Relaxed structures: Fm-3m CsF(100) on I4/m Ba2CaWO6(110)

2 cells of CsF(100) on 1 of Ba2CaWO6(110), with [010] along [1-11]; the film is strained by −0.4% and −0.4% in the plane and +0.4% along its normal. The learned potential PET-MAD placed the film on the substrate, for up to three pairs of terminations. DFT then relaxed up to 6 Å on each side of the interface, with the rest of the substrate held and the rest of the film rigid, and the same atoms of each slab alone.

The interface (10 Ba, 5 Ca, 14 Cs, 14 F, 30 O and 5 W atoms), relaxed in r2SCAN+rVV10:
78
Lattice="5.9258 0 0 -0.0021 5.9258 0 0 0 53.76" pbc="T T F"
O 5.605 5.603 7.197
Ba 5.894 3.129 7.531
Ba 3.123 5.892 7.536
O 3.056 3.053 7.552
Ca 0.018 0.018 9.422
O 1.601 1.62 9.36
O 4.313 1.592 9.48
W 2.959 2.96 9.463
O 1.614 4.333 9.477
O 4.329 4.308 9.619
O 2.876 2.877 11.393
Ba 2.967 0.005 11.595
Ba 0.003 2.966 11.594
O 0.048 0.047 11.747
O 4.566 4.568 13.608
W 0 0 13.662
O 1.358 1.358 13.716
O 4.567 1.358 13.662
Ca 2.962 2.963 13.662
O 1.357 4.567 13.662
O 5.886 5.888 15.583
Ba 2.963 0 15.757
Ba -0.001 2.963 15.757
O 3 3.001 15.931
O 1.604 1.605 17.797
Ca 0 0 17.852
O 4.321 1.605 17.852
W 2.962 2.963 17.852
O 1.603 4.321 17.852
O 4.32 4.321 17.905
O 2.924 2.925 19.772
Ba 2.963 0 19.946
Ba -0.001 2.963 19.946
O 0.038 0.038 20.12
O 4.667 1.45 22.049
Ca 2.965 2.962 21.991
O 1.264 4.474 22.041
O 4.478 4.663 21.996
W 0.005 0 22.055
O 1.455 1.262 22.095
O 5.897 5.893 23.981
Ba 2.974 0 24.154
Ba 0.01 2.961 24.153
O 2.991 2.987 24.231
W 2.974 2.965 26.066
O 1.621 1.635 26.151
O 4.294 1.61 26.175
O 1.642 4.308 26.178
O 4.319 4.287 26.205
Ca 0.006 5.924 26.327
F 2.959 2.949 28.218
Cs 0.004 2.961 28.495
Cs 2.97 5.92 28.495
F 0.011 0.001 28.592
Cs 0.021 0 31.518
F 0.019 2.964 31.541
Cs 2.982 2.962 31.466
F 2.983 5.924 31.541
F 0.022 0.005 34.479
Cs 2.985 0.005 34.479
Cs 0.021 2.968 34.479
F 2.984 2.968 34.479
Cs 0.022 0.005 37.467
F 2.985 0.005 37.467
F 0.021 2.968 37.467
Cs 2.984 2.968 37.467
F 0.022 0.005 40.456
Cs 2.985 0.005 40.456
Cs 0.021 2.968 40.456
F 2.984 2.968 40.456
Cs 0.03 0.012 43.452
F 2.982 0.011 43.522
F 0.019 2.974 43.522
Cs 2.992 2.975 43.452
F 0.018 0.004 46.36
F 2.98 2.967 46.36
Cs 2.984 0.005 46.473
Cs 0.02 2.968 46.473

The strained slab of Fm-3m CsF(100) alone (14 Cs and 14 F atoms), relaxed in r2SCAN+rVV10:
28
Lattice="5.9258 0 0 -0.0021 5.9258 0 0 0 32" pbc="T T F"
Cs 2.981 0.015 6.985
Cs 0.018 2.976 6.983
F 0.013 0.014 7.095
F 2.977 2.981 7.098
F 2.985 0.014 9.945
F 0.022 2.969 9.943
Cs 0.03 0.006 10.017
Cs 2.992 2.973 10.016
F 0.034 0.015 13.023
Cs 2.997 0.015 13.023
Cs 0.033 2.978 13.023
F 2.996 2.978 13.023
Cs 0.034 0.015 16.011
F 2.997 0.015 16.011
F 0.033 2.978 16.011
Cs 2.996 2.978 16.011
F 0.034 0.015 19
Cs 2.997 0.015 19
Cs 0.033 2.978 19
F 2.996 2.978 19
Cs 0.041 0.023 21.996
Cs 3.003 2.986 21.996
F 2.994 0.021 22.066
F 0.03 2.984 22.066
F 0.029 0.015 24.904
F 2.991 2.978 24.904
Cs 2.996 0.016 25.017
Cs 0.032 2.979 25.017

The interface (10 Ba, 5 Ca, 14 Cs, 14 F, 30 O and 5 W atoms), relaxed in r2SCAN+rVV10:
78
Lattice="5.9258 0 0 -0.0021 5.9258 0 0 0 53.76" pbc="T T F"
Ca 2.968 2.967 6.967
O 4.609 4.611 7.099
O 1.331 1.327 7.187
O 4.614 1.333 7.152
O 1.331 4.609 7.156
W 5.922 5.922 7.356
Ba 2.964 0.005 9.132
Ba 0.005 2.96 9.13
O 5.886 5.888 9.16
O 3.002 2.999 9.319
O 1.604 1.609 11.22
O 4.319 1.605 11.282
W 2.963 2.965 11.254
O 1.607 4.323 11.278
O 4.32 4.321 11.335
Ca 0.001 0.001 11.36
O 2.924 2.925 13.201
Ba 2.963 0 13.375
Ba -0.001 2.963 13.375
O 0.038 0.038 13.55
O 4.566 4.568 15.416
W 0 0 15.47
O 1.358 1.358 15.524
O 4.567 1.358 15.47
Ca 2.962 2.963 15.47
O 1.357 4.567 15.47
O 5.886 5.888 17.391
Ba 2.963 0 17.565
Ba -0.001 2.963 17.565
O 3 3.001 17.739
O 1.604 1.605 19.606
Ca 0 0 19.66
O 4.321 1.605 19.66
W 2.962 2.963 19.66
O 1.603 4.321 19.66
O 4.32 4.321 19.714
O 2.912 2.913 21.577
Ba 2.958 0.004 21.727
Ba -0.001 2.962 21.728
O 0.106 0.094 21.926
O 4.553 4.591 23.688
O 4.583 1.368 23.833
O 1.327 4.538 23.844
W -0.001 5.924 23.847
Ca 2.955 2.953 23.901
O 1.375 1.329 23.968
Ba 5.818 2.978 25.8
Ba 2.981 5.814 25.8
O 5.83 5.839 25.785
O 3.242 3.235 26.118
F 0.002 2.894 28.518
F 2.893 5.922 28.517
Cs 5.87 5.867 28.742
Cs 2.939 2.932 28.829
Cs 5.897 2.942 31.741
Cs 2.92 5.918 31.728
F 5.877 5.906 31.763
F 2.937 2.965 31.876
Cs 2.923 2.945 34.752
F 5.886 2.945 34.752
F 2.922 5.908 34.752
Cs 5.885 5.908 34.752
F 2.923 2.945 37.74
Cs 5.886 2.945 37.74
Cs 2.922 5.908 37.74
F 5.885 5.908 37.74
Cs 2.923 2.945 40.728
F 5.886 2.945 40.728
F 2.922 5.908 40.728
Cs 5.885 5.908 40.728
Cs 5.893 2.953 43.725
Cs 2.929 5.915 43.725
F 2.92 2.951 43.794
F 5.882 5.914 43.794
F 5.881 2.945 46.633
F 2.917 5.908 46.633
Cs 2.922 2.946 46.746
Cs 5.883 5.908 46.746
